Relaxed structures: Fm-3m Na2O(111) on P4mm BaTiO3(100)

6 cells of Na2O(111) on 5 of BaTiO3(100), with [10-1] along [010]; the film is strained by +3.0% and +0.6% in the plane and −1.1% along its normal. The learned potential PET-MAD placed the film on the substrate, for up to three pairs of terminations. DFT then relaxed up to 6 Å on each side of the interface, with the rest of the substrate held and the rest of the film rigid, and the same atoms of each slab alone.

The interface (25 Ba, 72 Na, 111 O and 25 Ti atoms), relaxed in r2SCAN+rVV10:
233
Lattice="3.9762 0 0 0 20.1895 0 0 0 50.4" pbc="T T F"
O 1.981 1.968 6.539
O 1.981 6.006 6.539
O 1.981 10.044 6.539
O 1.981 14.082 6.539
O 1.981 18.119 6.539
Ba 0.01 0.02 6.584
Ba 0.01 4.058 6.584
Ba 0.01 8.096 6.584
Ba 0.01 12.134 6.584
Ba 0.01 16.172 6.584
O 3.968 1.98 8.45
Ti 2.004 2.074 8.432
O 1.986 3.969 8.442
O 3.968 6.018 8.45
Ti 2.004 6.112 8.432
O 1.986 8.007 8.442
O 3.968 10.056 8.45
Ti 2.004 10.15 8.432
O 1.986 12.045 8.442
O 3.968 14.093 8.45
Ti 2.004 14.188 8.432
O 1.986 16.083 8.442
O 3.968 18.131 8.45
Ti 2.004 18.226 8.432
O 1.986 20.12 8.442
Ba 0.004 0.014 10.489
O 1.986 1.972 10.479
Ba 0.004 4.052 10.489
O 1.986 6.01 10.479
Ba 0.004 8.089 10.489
O 1.986 10.048 10.479
Ba 0.004 12.127 10.489
O 1.986 14.086 10.479
Ba 0.004 16.165 10.489
O 1.986 18.124 10.479
O 0 1.974 12.45
Ti 1.988 2.087 12.45
O 1.988 3.953 12.45
O 0 6.012 12.45
Ti 1.988 6.125 12.45
O 1.988 7.991 12.45
O 0 10.05 12.45
Ti 1.988 10.163 12.45
O 1.988 12.029 12.45
O 0 14.088 12.45
Ti 1.988 14.201 12.45
O 1.988 16.067 12.45
O 0 18.126 12.45
Ti 1.988 18.239 12.45
O 1.988 20.105 12.45
Ba 0 0.013 14.438
O 1.988 1.974 14.438
Ba 0 4.051 14.438
O 1.988 6.012 14.438
Ba 0 8.088 14.438
O 1.988 10.05 14.438
Ba 0 12.126 14.438
O 1.988 14.088 14.438
Ba 0 16.164 14.438
O 1.988 18.126 14.438
O 0 1.974 16.426
Ti 1.988 2.087 16.426
O 1.988 3.953 16.426
O 0 6.012 16.426
Ti 1.988 6.125 16.426
O 1.988 7.991 16.426
O 0 10.05 16.426
Ti 1.988 10.163 16.426
O 1.988 12.029 16.426
O 0 14.088 16.426
Ti 1.988 14.201 16.426
O 1.988 16.067 16.426
O 0 18.126 16.426
Ti 1.988 18.239 16.426
O 1.988 20.105 16.426
Ba 0 0.013 18.414
O 1.988 1.974 18.414
Ba 0 4.051 18.414
O 1.988 6.012 18.414
Ba 0 8.088 18.414
O 1.988 10.05 18.414
Ba 0 12.126 18.414
O 1.988 14.088 18.414
Ba 0 16.164 18.414
O 1.988 18.126 18.414
Ti 2.048 10.07 20.31
Ti 2.032 14.204 20.349
O 0.029 2.003 20.43
O 1.995 4 20.413
O 0.019 6.044 20.386
Ti 1.944 6.081 20.437
O 1.976 8.055 20.381
O 3.929 10.039 20.406
O 1.965 11.994 20.412
O 3.945 14.071 20.433
O 1.981 16.009 20.445
O 0.01 18.119 20.424
O 1.998 20.139 20.443
Ti 1.935 2.111 20.462
Ti 1.986 18.292 20.486
O 1.995 6.072 22.325
Ba 3.969 12.067 22.309
Ba 0.004 0.047 22.446
O 1.983 2.031 22.391
Ba 3.974 4.114 22.44
Ba 3.963 7.918 22.414
O 1.945 9.984 22.374
O 2.003 18.122 22.364
O 1.978 14.042 22.455
Ba 0.013 16.311 22.488
Ti 1.936 10.04 24.147
Ti 1.993 14.033 24.257
O 2.01 0.003 24.445
O 3.943 2.106 24.367
O 1.988 4.105 24.445
O 3.924 10.033 24.363
O 1.912 11.91 24.394
Ti 2.042 2.229 24.516
O 1.967 8.09 24.574
O 3.962 13.875 24.592
O 1.989 15.818 24.589
O 3.969 6.091 24.652
Ti 2.067 6.076 24.831
O 0.033 18.183 24.885
Ti 2.041 18.52 25.024
Na 3.965 8.322 25.733
Na 3.722 11.836 25.708
Na 0.001 15.935 25.687
Na 0.062 0.389 25.814
Na 0.061 3.889 25.931
O 1.921 2.059 26.339
O 2.064 5.891 26.62
O 2.076 18.897 26.82
Na 0.476 13.575 27.247
Na 0.103 6.458 27.433
O 2.46 12.463 27.584
Na 0.14 17.815 27.572
O 0.356 15.689 27.82
O 0.174 8.698 27.862
Na 2.119 0.73 28.032
Na 0.335 10.949 28.27
Na 2.161 8.329 28.377
Na 2.352 14.901 28.357
Na 0.23 2.424 29.682
Na 2.191 5.534 29.839
Na 2.319 12.393 29.818
Na 2.204 18.782 29.814
Na 0.308 15.768 29.993
Na 0.21 8.871 30.1
O 2.22 1.124 30.309
O 0.223 4.444 30.65
O 2.208 7.721 30.712
O 0.28 11.161 30.69
O 0.227 18.017 30.68
O 2.282 14.615 30.754
Na 0.233 0.027 31.279
Na 2.225 3.336 31.409
Na 2.238 10.144 31.435
Na 0.287 13.439 31.415
Na 0.227 6.653 31.456
Na 2.266 16.787 31.499
Na 2.239 1.09 33.019
Na 0.251 4.455 33.019
Na 2.239 7.82 33.019
Na 0.251 11.185 33.019
Na 2.239 14.55 33.019
Na 0.251 17.914 33.019
O 2.239 3.333 33.794
O 0.251 6.698 33.794
O 2.239 10.063 33.794
O 0.251 13.428 33.794
O 2.239 16.793 33.794
O 0.251 20.158 33.794
Na 0.251 2.215 34.567
Na 2.239 5.579 34.567
Na 0.251 8.944 34.567
Na 2.239 12.309 34.567
Na 0.251 15.674 34.567
Na 2.239 19.039 34.567
Na 2.239 3.333 36.139
Na 0.251 6.698 36.139
Na 2.239 10.063 36.139
Na 0.251 13.428 36.139
Na 2.239 16.793 36.139
Na 0.251 20.158 36.139
O 0.251 2.212 36.914
O 2.239 5.577 36.914
O 0.251 8.942 36.914
O 2.239 12.307 36.914
O 0.251 15.671 36.914
O 2.239 19.036 36.914
Na 2.239 1.093 37.687
Na 0.251 4.458 37.687
Na 2.239 7.823 37.687
Na 0.251 11.188 37.687
Na 2.239 14.553 37.687
Na 0.251 17.917 37.687
Na 0.251 2.211 39.259
Na 2.239 5.576 39.259
Na 0.251 8.941 39.259
Na 2.239 12.306 39.259
Na 0.251 15.671 39.259
Na 2.239 19.036 39.259
O 2.242 1.086 40.03
O 0.254 4.451 40.03
O 2.242 7.816 40.03
O 0.254 11.181 40.03
O 2.242 14.546 40.03
O 0.254 17.91 40.03
Na 2.237 3.33 40.79
Na 0.249 6.695 40.79
Na 2.237 10.06 40.79
Na 0.249 13.425 40.79
Na 2.237 16.79 40.79
Na 0.249 20.155 40.79
Na 2.24 1.07 42.363
Na 0.252 4.435 42.363
Na 2.24 7.8 42.363
Na 0.252 11.165 42.363
Na 2.24 14.53 42.363
Na 0.252 17.895 42.363
O 2.239 3.313 43.153
O 0.251 6.678 43.153
O 2.239 10.043 43.153
O 0.251 13.408 43.153
O 2.239 16.773 43.153
O 0.251 20.137 43.153
Na 0.25 2.184 43.953
Na 2.238 5.549 43.953
Na 0.25 8.914 43.953
Na 2.238 12.279 43.953
Na 0.25 15.644 43.953
Na 2.238 19.009 43.953

The strained slab of Fm-3m Na2O(111) alone (72 Na and 36 O atoms), relaxed in r2SCAN+rVV10:
108
Lattice="3.9762 0 0 0 20.1895 0 0 0 30.24" pbc="T T F"
Na 0.264 0.014 6.513
Na 2.252 3.379 6.513
Na 0.264 6.744 6.513
Na 2.252 10.109 6.513
Na 0.264 13.474 6.513
Na 2.252 16.839 6.513
O 0.264 2.248 7.304
O 2.252 5.613 7.304
O 0.264 8.978 7.304
O 2.252 12.343 7.304
O 0.264 15.708 7.304
O 2.252 19.073 7.304
Na 2.252 1.128 8.079
Na 0.264 4.493 8.079
Na 2.252 7.858 8.079
Na 0.264 11.223 8.079
Na 2.252 14.587 8.079
Na 0.264 17.952 8.079
Na 0.264 2.235 9.657
Na 2.252 5.6 9.657
Na 0.264 8.964 9.657
Na 2.252 12.329 9.657
Na 0.264 15.694 9.657
Na 2.252 19.059 9.657
O 2.252 1.112 10.434
O 0.264 4.477 10.434
O 2.252 7.842 10.434
O 0.264 11.207 10.434
O 2.252 14.572 10.434
O 0.264 17.937 10.434
Na 2.252 3.356 11.205
Na 0.264 6.72 11.205
Na 2.252 10.085 11.205
Na 0.264 13.45 11.205
Na 2.252 16.815 11.205
Na 0.264 20.18 11.205
Na 2.252 1.098 12.78
Na 0.264 4.463 12.78
Na 2.252 7.827 12.78
Na 0.264 11.192 12.78
Na 2.252 14.557 12.78
Na 0.264 17.922 12.78
O 2.252 3.341 13.555
O 0.264 6.706 13.555
O 2.252 10.071 13.555
O 0.264 13.436 13.555
O 2.252 16.801 13.555
O 0.264 20.166 13.555
Na 0.264 2.222 14.328
Na 2.252 5.587 14.328
Na 0.264 8.952 14.328
Na 2.252 12.317 14.328
Na 0.264 15.682 14.328
Na 2.252 19.047 14.328
Na 2.252 3.341 15.9
Na 0.264 6.706 15.9
Na 2.252 10.071 15.9
Na 0.264 13.436 15.9
Na 2.252 16.801 15.9
Na 0.264 20.166 15.9
O 0.264 2.22 16.675
O 2.252 5.585 16.675
O 0.264 8.949 16.675
O 2.252 12.314 16.675
O 0.264 15.679 16.675
O 2.252 19.044 16.675
Na 2.252 1.101 17.448
Na 0.264 4.466 17.448
Na 2.252 7.83 17.448
Na 0.264 11.195 17.448
Na 2.252 14.56 17.448
Na 0.264 17.925 17.448
Na 0.264 2.219 19.02
Na 2.252 5.584 19.02
Na 0.264 8.949 19.02
Na 2.252 12.314 19.02
Na 0.264 15.679 19.02
Na 2.252 19.044 19.02
O 2.255 1.094 19.792
O 0.267 4.459 19.792
O 2.255 7.824 19.792
O 0.267 11.189 19.792
O 2.255 14.553 19.792
O 0.267 17.918 19.792
Na 2.25 3.338 20.552
Na 0.262 6.703 20.552
Na 2.25 10.068 20.552
Na 0.262 13.433 20.552
Na 2.25 16.797 20.552
Na 0.262 20.162 20.552
Na 2.253 1.078 22.124
Na 0.265 4.443 22.124
Na 2.253 7.808 22.124
Na 0.265 11.173 22.124
Na 2.253 14.538 22.124
Na 0.265 17.902 22.124
O 2.252 3.321 22.914
O 0.263 6.686 22.914
O 2.252 10.051 22.914
O 0.263 13.415 22.914
O 2.252 16.78 22.914
O 0.263 20.145 22.914
Na 0.262 2.192 23.715
Na 2.25 5.557 23.715
Na 0.262 8.922 23.715
Na 2.25 12.287 23.715
Na 0.262 15.652 23.715
Na 2.25 19.017 23.715

The interface (25 Ba, 72 Na, 111 O and 25 Ti atoms), relaxed in r2SCAN+rVV10:
233
Lattice="3.9762 0 0 0 20.1895 0 0 0 50.4" pbc="T T F"
O 0.096 1.929 6.543
O 0.096 5.967 6.543
O 0.096 10.005 6.543
O 0.096 14.043 6.543
O 0.096 18.081 6.543
O 2.035 3.887 6.565
O 2.035 7.925 6.565
O 2.035 11.963 6.565
O 2.035 16.001 6.565
O 2.035 20.039 6.565
Ti 1.912 2.096 6.675
Ti 1.912 6.134 6.675
Ti 1.912 10.172 6.675
Ti 1.912 14.21 6.675
Ti 1.912 18.248 6.675
Ba 3.957 0.009 8.476
Ba 3.957 4.047 8.476
Ba 3.957 8.085 8.476
Ba 3.957 12.122 8.476
Ba 3.957 16.16 8.476
O 2.011 1.966 8.555
O 2.011 6.004 8.555
O 2.011 10.042 8.555
O 2.011 14.08 8.555
O 2.011 18.118 8.555
O 0.048 1.962 10.543
O 2.007 3.935 10.545
O 0.048 6 10.543
O 2.007 7.973 10.545
O 0.048 10.038 10.543
O 2.007 12.011 10.545
O 0.048 14.076 10.543
O 2.007 16.049 10.545
O 0.048 18.114 10.543
O 2.007 20.087 10.545
Ti 1.919 2.101 10.56
Ti 1.919 6.139 10.56
Ti 1.919 10.177 10.56
Ti 1.919 14.215 10.56
Ti 1.919 18.253 10.56
Ba 0 0.013 12.528
O 1.988 1.974 12.528
Ba 0 4.051 12.528
O 1.988 6.012 12.528
Ba 0 8.088 12.528
O 1.988 10.05 12.528
Ba 0 12.126 12.528
O 1.988 14.088 12.528
Ba 0 16.164 12.528
O 1.988 18.126 12.528
O 0 1.974 14.517
Ti 1.988 2.087 14.517
O 1.988 3.953 14.517
O 0 6.012 14.517
Ti 1.988 6.125 14.517
O 1.988 7.991 14.517
O 0 10.05 14.517
Ti 1.988 10.163 14.517
O 1.988 12.029 14.517
O 0 14.088 14.517
Ti 1.988 14.201 14.517
O 1.988 16.067 14.517
O 0 18.126 14.517
Ti 1.988 18.239 14.517
O 1.988 20.105 14.517
Ba 0 0.013 16.505
O 1.988 1.974 16.505
Ba 0 4.051 16.505
O 1.988 6.012 16.505
Ba 0 8.088 16.505
O 1.988 10.05 16.505
Ba 0 12.126 16.505
O 1.988 14.088 16.505
Ba 0 16.164 16.505
O 1.988 18.126 16.505
O 0 1.974 18.493
Ti 1.988 2.087 18.493
O 1.988 3.953 18.493
O 0 6.012 18.493
Ti 1.988 6.125 18.493
O 1.988 7.991 18.493
O 0 10.05 18.493
Ti 1.988 10.163 18.493
O 1.988 12.029 18.493
O 0 14.088 18.493
Ti 1.988 14.201 18.493
O 1.988 16.067 18.493
O 0 18.126 18.493
Ti 1.988 18.239 18.493
O 1.988 20.105 18.493
Ba 3.975 0.013 20.443
Ba 3.975 4.045 20.443
O 1.999 1.973 20.457
O 1.978 6.005 20.462
Ba 0.003 8.092 20.459
O 1.994 10.05 20.483
Ba 0 12.124 20.473
O 2.003 14.087 20.481
Ba 3.972 16.161 20.457
O 1.969 18.129 20.463
O 0.028 1.986 22.467
Ti 1.945 2.072 22.472
O 1.989 3.966 22.455
O 3.95 6.001 22.471
Ti 2.024 6.074 22.476
O 1.989 7.983 22.485
O 0.015 10.047 22.512
Ti 1.98 10.122 22.533
O 1.996 12.027 22.543
O 0.039 14.101 22.505
Ti 1.945 14.217 22.53
O 1.987 16.099 22.495
O 3.934 18.153 22.47
Ti 2.019 18.266 22.484
O 1.981 20.145 22.459
Ba 0.06 0.06 24.391
O 2.037 1.982 24.381
Ba 3.873 4.003 24.376
O 1.95 5.965 24.39
Ba 0.097 7.98 24.353
O 2.005 9.982 24.446
Ba 3.916 12.13 24.358
O 2.064 14.137 24.434
Ba 3.948 16.256 24.363
O 1.908 18.178 24.383
Na 2.616 1.82 26.604
Na 1.34 5.534 26.564
Na 2.47 9.123 26.59
Na 1.213 18.333 26.615
Na 2.66 14.843 26.707
Na 0.983 11.886 27.2
O 0.817 0.54 27.283
O 2.99 4.112 27.308
O 0.928 7.609 27.413
O 3.041 17.26 27.427
O 0.795 14.031 27.714
O 2.94 10.917 27.755
Na 0.857 3.016 28.107
Na 3.045 6.5 28.149
Na 2.978 19.608 28.132
Na 0.894 16.225 28.29
Na 0.734 9.617 28.455
Na 2.882 13.064 28.526
Na 0.923 0.654 29.693
Na 2.899 4.081 29.714
Na 2.917 17.438 29.804
Na 0.974 7.373 29.858
Na 2.845 10.765 30.019
Na 0.881 14.128 30.018
O 0.918 2.919 30.519
O 2.905 19.722 30.544
O 2.933 6.28 30.577
O 0.893 9.609 30.712
O 0.919 16.366 30.663
O 2.866 13.005 30.764
Na 2.905 1.782 31.32
Na 0.918 5.116 31.373
Na 2.913 8.481 31.436
Na 0.918 18.623 31.363
Na 0.883 11.88 31.47
Na 2.888 15.283 31.453
Na 0.911 2.888 32.995
Na 2.899 6.253 32.995
Na 0.911 9.618 32.995
Na 2.899 12.983 32.995
Na 0.911 16.348 32.995
Na 2.899 19.712 32.995
O 2.899 1.767 33.77
O 0.911 5.131 33.77
O 2.899 8.496 33.77
O 0.911 11.861 33.77
O 2.899 15.226 33.77
O 0.911 18.591 33.77
Na 0.911 0.648 34.542
Na 2.899 4.013 34.542
Na 0.911 7.378 34.542
Na 2.899 10.742 34.542
Na 0.911 14.107 34.542
Na 2.899 17.472 34.542
Na 2.899 1.766 36.115
Na 0.911 5.131 36.115
Na 2.899 8.496 36.115
Na 0.911 11.861 36.115
Na 2.899 15.226 36.115
Na 0.911 18.591 36.115
O 0.911 0.645 36.889
O 2.899 4.01 36.889
O 0.911 7.375 36.889
O 2.899 10.74 36.889
O 0.911 14.105 36.889
O 2.899 17.47 36.889
Na 0.911 2.891 37.662
Na 2.899 6.256 37.662
Na 0.911 9.621 37.662
Na 2.899 12.986 37.662
Na 0.911 16.351 37.662
Na 2.899 19.716 37.662
Na 0.911 0.645 39.234
Na 2.899 4.01 39.234
Na 0.911 7.374 39.234
Na 2.899 10.739 39.234
Na 0.911 14.104 39.234
Na 2.899 17.469 39.234
O 0.914 2.884 40.006
O 2.902 6.249 40.006
O 0.914 9.614 40.006
O 2.902 12.979 40.006
O 0.914 16.344 40.006
O 2.902 19.709 40.006
Na 2.897 1.763 40.766
Na 0.909 5.128 40.766
Na 2.897 8.493 40.766
Na 0.909 11.858 40.766
Na 2.897 15.223 40.766
Na 0.909 18.588 40.766
Na 0.912 2.868 42.339
Na 2.9 6.233 42.339
Na 0.912 9.598 42.339
Na 2.9 12.963 42.339
Na 0.912 16.328 42.339
Na 2.9 19.693 42.339
O 2.899 1.746 43.129
O 0.911 5.111 43.129
O 2.899 8.476 43.129
O 0.911 11.841 43.129
O 2.899 15.206 43.129
O 0.911 18.571 43.129
Na 0.909 0.617 43.929
Na 2.898 3.982 43.929
Na 0.909 7.347 43.929
Na 2.898 10.712 43.929
Na 0.909 14.077 43.929
Na 2.898 17.442 43.929
